Relaxed structures from a DFT study of an O vacancy near the interface of Al2O3 on Al0.25Ga0.75N(0001)

They can include metastable forms and reference structures, such as a clean host or a free molecule. Learned potentials proposed many of the starting structures, and made any amorphous part.

A periodic cell (Al142Ga112H8N150O157, charge +1, net moment 1 μB), relaxed in HSE06:
569
Lattice="11.037 11.47 0 -11.92 11.47 0 -0.3357 -0.4538 23.5157" pbc="T T T"
N -8.434 12.358 0.019
N 3.046 12.355 0.017
N 5.13 14.65 0.048
N -6.348 14.653 0.045
N 2.526 4.002 0.124
N -0.532 4.796 0.122
N -3.642 5.495 0.073
N 0.8 10.089 0.062
N 2.081 15.47 0.123
N -0.975 16.267 0.124
N -4.082 16.967 0.073
N 0.355 21.564 0.072
N 0.353 1.684 0.211
N 4.707 6.295 0.211
N -4.567 8.594 0.189
N 6.916 8.595 0.192
N -0.089 13.153 0.206
N -3.201 13.87 0.159
N 8.278 13.868 0.161
N 4.262 17.761 0.208
N 1.732 7.083 0.288
N -1.444 7.845 0.33
N -7.542 9.33 0.254
N 3.943 9.33 0.261
N -2.369 10.922 0.328
N 9.111 10.924 0.338
N -5.391 11.635 0.322
N 6.09 11.634 0.328
N 1.286 18.553 0.287
N -1.885 19.316 0.331
Al -6.751 12.931 0.731
Al 4.728 12.929 0.733
Ga 1.737 13.649 0.727
Ga -9.741 13.652 0.729
Ga -4.576 15.191 0.692
Ga 6.901 15.19 0.693
Ga -1.007 3.007 0.759
Ga 1.217 5.256 0.811
Ga -1.914 6.001 0.812
Ga -4.947 6.764 0.783
Ga -8.917 10.627 0.765
Ga 2.561 10.625 0.765
Ga -0.526 11.338 0.808
Ga -1.448 14.475 0.757
Ga -7.604 15.937 0.773
Ga 3.873 15.934 0.771
Ga 0.776 16.726 0.812
Ga -2.355 17.472 0.816
Ga -5.386 18.236 0.787
Ga -0.968 22.813 0.819
Al 3.482 7.575 0.857
Ga 0.35 8.353 0.856
Ga -2.82 9.094 0.9
Ga 8.661 9.095 0.907
Al -5.823 9.837 0.862
Al 5.661 9.837 0.871
Al -3.642 12.188 0.883
Al 7.837 12.19 0.892
Al 3.038 19.044 0.851
Ga -0.092 19.825 0.86
N -0.97 2.971 2.712
N 4.31 4.493 2.732
N -4.964 6.798 2.738
N 6.516 6.801 2.744
N 3.394 7.562 2.744
N -5.827 9.891 2.749
N -8.934 10.67 2.725
N 2.546 10.668 2.727
N -6.756 12.866 2.675
N 4.724 12.863 2.679
N -9.773 13.641 2.705
N 1.706 13.638 2.703
N -1.411 14.44 2.71
N -4.529 15.198 2.692
N 6.949 15.195 2.693
N 3.867 15.96 2.731
N 2.949 19.031 2.738
N 1.234 5.303 2.764
N -1.874 6.013 2.766
N 0.387 8.307 2.797
N -2.762 9.09 2.817
N 8.718 9.091 2.824
N 5.654 9.89 2.757
N -0.536 11.37 2.751
N 10.941 11.372 2.761
N -3.685 12.153 2.762
N 7.794 12.152 2.771
N 0.791 16.772 2.764
N -2.316 17.486 2.771
N -0.057 19.778 2.801
Ga 2.544 3.977 3.348
Ga -7.617 9.366 3.349
Al -5.424 11.653 3.337
Al 6.054 11.652 3.347
Al -8.483 12.402 3.338
Al 2.996 12.401 3.34
Ga -6.288 14.664 3.322
Ga 5.19 14.663 3.323
Ga 2.102 15.445 3.346
Ga 0.359 1.7 3.358
Ga -0.535 4.748 3.382
Ga -3.654 5.503 3.358
Ga 4.748 6.285 3.359
Al 1.677 7.045 3.379
Ga -1.417 7.806 3.382
Ga -4.534 8.578 3.404
Ga 6.947 8.579 3.414
Ga 3.863 9.367 3.356
Ga 0.803 10.116 3.399
Ga -2.322 10.889 3.391
Ga 9.157 10.889 3.403
Ga -0.082 13.167 3.353
Ga -3.192 13.945 3.353
Ga 8.287 13.946 3.358
Ga -0.977 16.217 3.383
Ga -4.096 16.974 3.363
Ga 4.304 17.753 3.353
Al 1.234 18.515 3.378
Ga -1.86 19.278 3.391
Ga 0.362 21.586 3.402
N -5.403 11.647 5.24
N 0.31 1.722 5.317
N -2.699 2.474 5.319
N 2.543 3.977 5.302
N -0.553 4.706 5.343
N -3.671 5.542 5.313
N -6.688 6.312 5.312
N 4.794 6.315 5.32
N 1.665 7.035 5.28
N -1.446 7.836 5.334
N -7.643 9.386 5.301
N 3.841 9.387 5.311
N -10.656 10.126 5.348
N 0.823 10.126 5.346
N -2.31 10.837 5.344
N 6.076 11.644 5.251
N -8.519 12.366 5.256
N 2.961 12.366 5.259
N -0.132 13.19 5.313
N -3.141 13.945 5.314
N -6.279 14.683 5.282
N 5.2 14.681 5.283
N 2.098 15.444 5.3
N -0.997 16.176 5.344
N -4.114 17.015 5.319
N 1.219 18.504 5.278
N -1.892 19.309 5.347
N -4.494 8.56 5.357
N 6.986 8.562 5.367
N 9.168 10.835 5.36
Ga 2.095 2.193 5.943
Al -0.977 2.958 5.947
Ga -4.067 3.732 5.917
Ga 4.318 4.507 5.892
Ga 1.22 5.253 5.949
Ga -1.877 6.025 5.92
Al -4.952 6.803 5.907
Al 6.529 6.808 5.918
Ga -8.052 7.581 5.913
Ga 3.428 7.581 5.921
Ga 0.344 8.326 5.934
Al -2.747 9.084 5.926
Al 8.726 9.084 5.947
Ga -5.85 9.867 5.911
Ga 5.633 9.865 5.928
Al -8.929 10.631 5.923
Al 2.548 10.631 5.926
Ga -3.638 12.148 5.92
Ga 7.84 12.151 5.929
Ga -6.747 12.897 5.898
Ga 4.731 12.897 5.904
Ga 1.651 13.66 5.943
Al -1.419 14.426 5.943
Ga -4.508 15.202 5.915
Ga 3.875 15.974 5.889
Ga 0.778 16.721 5.948
Ga -2.32 17.494 5.923
Ga -0.096 19.797 5.937
Ga -0.09 -0.081 5.962
Ga -0.535 11.388 5.958
N 4.274 4.498 7.837
N -4.946 6.803 7.796
N 6.536 6.813 7.812
N -2.726 9.096 7.824
N -8.91 10.607 7.826
N 2.567 10.607 7.829
N 3.827 15.962 7.832
N -0.055 -0.05 7.923
N 2.061 2.23 7.923
N -0.98 2.907 7.86
N -4.042 3.698 7.872
N 1.253 5.227 7.929
N -1.86 6.01 7.863
N -8.046 7.621 7.868
N 3.437 7.623 7.88
N 0.348 8.313 7.885
N 8.74 9.095 7.857
N -5.894 9.874 7.862
N 5.594 9.869 7.888
N -0.502 11.417 7.917
N -3.638 12.173 7.881
N 7.841 12.176 7.891
N -6.76 12.913 7.851
N 4.72 12.91 7.859
N 1.615 13.695 7.923
N -1.421 14.373 7.856
N -4.483 15.17 7.87
N 0.808 16.694 7.927
N -2.305 17.479 7.869
N -0.094 19.785 7.889
Ga -6.721 6.295 8.409
Ga 4.765 6.298 8.42
Ga -4.517 8.614 8.431
Ga -6.292 14.701 8.433
Ga 5.185 14.703 8.438
Al 0.334 1.695 8.535
Al -2.729 2.451 8.46
Al 2.575 3.971 8.476
Ga -0.569 4.72 8.503
Ga -3.637 5.521 8.463
Ga 1.679 7.053 8.504
Ga -1.422 7.792 8.5
Ga 6.953 8.607 8.483
Al -7.621 9.377 8.467
Al 3.857 9.382 8.472
Ga -10.665 10.095 8.532
Ga 0.804 10.093 8.528
Ga -2.287 10.883 8.493
Ga 9.197 10.893 8.496
Ga -5.42 11.66 8.498
Ga 6.061 11.661 8.513
Ga -8.524 12.392 8.506
Ga 2.953 12.392 8.508
Al -0.112 13.156 8.537
Al -3.171 13.916 8.451
Al 2.13 15.437 8.475
Ga -1.013 16.184 8.498
Ga -4.085 16.99 8.467
Ga 1.24 18.521 8.501
Ga -1.859 19.259 8.499
N -2.698 2.471 10.346
N -6.709 6.274 10.33
N 4.783 6.282 10.345
N -3.141 13.936 10.334
N 2.659 3.984 10.39
N -3.664 5.532 10.413
N -1.415 7.757 10.449
N -4.538 8.689 10.366
N -7.622 9.412 10.367
N 3.855 9.423 10.373
N -2.27 10.878 10.442
N 9.227 10.893 10.444
N -6.312 14.735 10.371
N 5.162 14.737 10.377
N 2.209 15.447 10.388
N -4.113 16.997 10.421
N 0.311 1.693 10.487
N -0.595 4.703 10.478
N 1.702 7.032 10.485
N 6.934 8.694 10.473
N -10.62 10.043 10.502
N 0.842 10.042 10.494
N -5.459 11.673 10.465
N 6.023 11.675 10.482
N -8.551 12.363 10.479
N 2.926 12.361 10.481
N -0.139 13.147 10.491
N -1.046 16.166 10.476
N 1.256 18.495 10.478
N -1.853 19.224 10.454
Ga -4.073 3.715 10.915
Ga 1.241 5.202 10.891
Ga -4.973 6.859 10.949
Ga 3.505 7.604 10.941
Ga -4.513 15.172 10.909
Ga 0.794 16.668 10.885
Al -1.015 2.938 11.038
Al 4.393 4.558 10.971
Ga -7.978 7.593 10.968
Ga -2.733 9.1 10.995
Ga 8.777 9.12 10.985
Al -5.877 9.899 10.977
Al 5.572 9.928 11.032
Ga -3.637 12.155 11.046
Ga -6.796 12.982 11.024
Ga 4.68 12.985 11.026
Al -1.463 14.396 11.033
Al 3.94 16.029 10.98
Ga 2.091 2.235 11.063
Ga 6.515 6.848 11.069
Ga 0.338 8.255 11.139
Al -8.915 10.604 11.113
Al 2.538 10.602 11.099
Ga 7.848 12.163 11.06
Ga 1.64 13.698 11.06
Ga -2.388 17.473 11.141
Ga -0.09 19.723 11.133
Ga -1.938 6.009 11.168
Ga -11.959 11.308 11.159
Ga -0.51 11.281 11.174
H -3.589 12.21 12.586
H 7.898 12.173 12.601
O 1.186 4.997 12.726
O -4.877 7.321 12.719
O 3.958 7.502 12.749
O -6.118 9.879 12.72
O -4.577 14.832 12.746
O 6.895 14.825 12.749
O -7.15 16.246 12.738
O 4.289 16.214 12.748
O 0.709 16.466 12.715
O -7.598 7.466 12.771
O -2.418 8.943 12.818
O 5.269 9.944 12.78
O -7.183 13.512 12.843
O -2.737 20.484 12.803
O -1.065 2.984 12.865
O -8.849 10.808 12.914
O 2.541 10.771 12.891
O 4.297 13.469 12.857
O -1.517 14.437 12.861
O 1.879 2.432 12.988
O -2.47 6.102 13.005
O 0.238 7.869 13.041
O -0.274 10.716 12.984
O -11.652 10.798 12.975
O 1.433 13.903 12.986
O -2.995 17.596 13.004
O -0.183 19.364 13.057
Al -3.325 7.629 13.551
Al -6.214 14.85 13.62
Al 5.252 14.846 13.626
Al -3.51 19.178 13.616
Al -2.709 2.86 13.742
Al 0.516 3.574 13.669
Al -6.146 8.265 13.689
Al -3.162 14.281 13.735
Al 0.062 15.035 13.657
Al 4.014 6.038 13.768
Al 0.843 6.376 13.786
Al 5.162 8.423 13.791
Al -7.273 10.703 13.813
Al 3.549 17.494 13.794
Al 0.388 17.838 13.789
Al -0.92 9.168 13.944
Al 4.069 10.857 13.892
Al -1.209 20.774 13.914
Al 2.877 13.642 13.982
Al -8.588 13.663 13.982
Al 1.111 11.121 14.159
Al -10.288 11.229 14.196
O 7.011 8.501 14.547
O -0.359 5.347 14.583
O 2.446 6.212 14.631
O -3.227 12.721 14.62
O 8.266 12.762 14.625
O -0.835 16.803 14.568
O 1.964 17.632 14.644
O -4.508 8.543 14.748
Al -2.14 5.704 14.793
O 5.167 6.844 14.809
O -6.385 11.859 14.807
O 5.142 11.892 14.843
O -7.763 15.041 14.837
O 3.705 14.997 14.848
Al -2.618 17.122 14.827
O -6.373 6.758 14.912
O -7.219 9.289 14.859
O 4.181 9.392 14.935
O 2.729 12.107 14.939
O -1.874 7.598 14.984
O -8.834 12.211 15.011
O -2.911 15.382 15.046
O -2.31 19.036 14.995
O 0.447 0.821 15.072
O -2.445 3.955 15.052
O 0.737 9.628 15.113
O -2 10.183 15.115
O 9.505 10.204 15.076
O 0.024 12.256 15.065
O -5.239 14.352 15.079
O 6.253 14.394 15.088
O 0.323 21.165 15.109
Al -1.738 11.902 15.251
Al 9.741 11.935 15.264
O 0.859 3.365 15.402
Al -4.875 12.526 15.428
Al 6.633 12.583 15.44
O 0.404 14.817 15.389
O -3.948 5.851 15.526
O -4.421 17.274 15.532
Al -3.47 9.527 15.833
Al 8.018 9.549 15.755
Al -4.969 7.228 16.008
Al 6.535 7.223 15.965
Al -3.971 4.146 16.186
Al -4.437 15.563 16.191
Al -0.119 4.745 16.324
Al -0.557 16.201 16.313
Al 2.356 6.358 16.411
O -4.217 10.99 16.399
O 7.276 10.983 16.374
Al -7.409 12.223 16.351
Al 4.132 12.243 16.382
Al 1.909 17.823 16.413
Al 0.561 1.945 16.564
Al -7.448 9.025 16.55
Al 4.005 9.059 16.634
Al 0.114 13.396 16.555
Al -7.575 15.329 16.59
Al 3.914 15.34 16.589
O -8.974 8.108 16.71
O 2.507 8.105 16.736
O -1.158 1.292 16.785
O -1.727 5.69 16.816
O 0.736 6.162 16.829
Al 0.971 9.104 16.767
O -1.599 12.751 16.765
O -2.187 17.142 16.79
O 0.28 17.626 16.825
Al 0.546 20.592 16.76
Al -1.834 7.469 16.911
Al -2.275 18.928 16.911
O -3.961 19.638 16.869
O -3.495 8.162 16.975
O -5.766 12.789 17.027
O 5.765 12.814 17.052
O -8.098 13.738 17.136
O 3.395 13.733 17.133
O -6.175 7.939 17.219
O 5.311 7.927 17.177
O -5.995 15.87 17.235
O 5.49 15.896 17.234
O 3.27 5.126 17.273
O -0.684 8.78 17.304
O -7.536 10.657 17.289
O 3.976 10.697 17.334
O 2.815 16.584 17.283
O -1.127 20.257 17.273
O -0.642 14.879 17.544
O -0.199 3.421 17.553
O -2.984 3.707 17.669
O -3.431 15.155 17.664
Al -4.755 11.741 17.923
Al 6.757 11.726 17.92
Al -2.304 13.841 17.943
Al -1.861 2.392 17.955
O -10.406 12.807 18.004
O 1.08 12.794 17.989
O 1.56 9.808 18.348
O -9.931 9.806 18.354
Al -2.849 16.696 18.549
Al -2.399 5.248 18.564
O -3.427 12.56 18.633
O 8.065 12.564 18.638
Al -8.656 13.708 18.817
Al 2.824 13.707 18.815
O -2.216 18.57 18.814
O -1.754 7.114 18.862
Al -6.423 7.584 18.944
Al 5.077 7.58 18.92
Al -1.204 9.211 18.981
Al -1.628 20.707 18.952
O -5.583 10.7 19.084
O 5.922 10.704 19.092
Al -10.393 11.393 19.103
Al 1.079 11.385 19.099
Al -6.037 16.011 19.059
Al 5.442 16.019 19.059
O 2.106 3.602 19.209
Al 2.924 5.228 19.247
O 3.75 8.74 19.21
O -2.801 10.016 19.222
O 8.685 10.007 19.192
Al -7.402 10.566 19.213
Al 4.102 10.587 19.242
O -0.636 10.925 19.183
O 1.658 15.061 19.211
Al 2.475 16.691 19.246
O -1.074 22.41 19.182
Al 0.278 3.375 19.34
O 4.647 5.923 19.287
O 1.68 6.568 19.343
O -7.755 8.73 19.253
Al -0.172 14.839 19.334
O 4.196 17.39 19.299
O 1.226 18.031 19.338
O -0.924 2.076 19.486
O -0.835 4.849 19.495
Al 1.945 8.372 19.512
O -8.527 11.993 19.467
O 2.955 12.002 19.483
O -1.367 13.531 19.473
O -7.14 14.663 19.536
O 4.338 14.666 19.531
O -1.284 16.315 19.474
Al 1.484 19.834 19.52
O -3.954 5.119 19.579
Al -2.079 11.86 19.568
Al 9.41 11.876 19.574
O -4.396 16.582 19.571
Al -0.189 6.578 19.7
Al -4.377 9.602 19.731
Al 7.119 9.6 19.735
Al -0.647 18.042 19.678
O -5.002 8.015 19.812
O 6.492 8.014 19.795
O -0.347 19.89 19.934
O 0.119 8.431 19.954
O -10.343 11.123 21.02
O 1.141 11.12 21.016
O 0.545 3.538 21.219
O 3.041 5.044 21.173
O -7.511 10.524 21.187
O 3.983 10.524 21.188
O -5.213 13.48 21.226
O 6.264 13.476 21.229
O 0.094 15.008 21.215
O 2.589 16.513 21.173
O -9.453 8.585 21.338
O 2.056 8.59 21.329
O -2.641 11.998 21.291
O 8.839 11.995 21.292
O -8.525 13.672 21.428
O 2.955 13.677 21.434
Al -6.704 14.327 21.426
Al 4.774 14.327 21.426
O -6.137 16.155 21.42
O 5.339 16.151 21.423
O -1.13 17.754 21.443
O -2.551 3.767 21.482
Al -3.899 5.044 21.52
O -0.675 6.288 21.46
O -4.253 9.672 21.5
O 7.241 9.665 21.499
O -2.992 15.237 21.48
Al -4.338 16.513 21.518
O -3.474 6.843 21.61
O -6.674 7.557 21.599
O 4.817 7.561 21.594
O -1.463 9.194 21.622
Al 0.473 9.514 21.626
Al -8.745 11.844 21.555
Al 2.734 11.848 21.55
O -3.912 18.312 21.605
O -1.898 20.669 21.631
Al 0.023 20.994 21.64
Al -0.894 4.466 21.723
Al -1.338 15.935 21.728
Al 2.236 3.56 21.757
Al -4.869 7.991 21.76
Al 6.617 7.988 21.763
Al -3.598 13.509 21.78
Al 7.879 13.511 21.783
Al 1.787 15.028 21.754
Al 4.461 5.815 21.861
Al -7.829 8.918 21.903
Al 3.666 8.921 21.916
Al 4.013 17.282 21.857
Al -1.864 7.459 22.02
Al -2.74 10.392 22.025
Al 8.745 10.395 22.037
Al -2.303 18.93 22.021
H 0.01 1.207 22.707
H -0.432 12.678 22.702
H 1.367 6.651 22.785
H -5.697 11.16 22.814
H 5.786 11.161 22.82
H 0.92 18.123 22.784
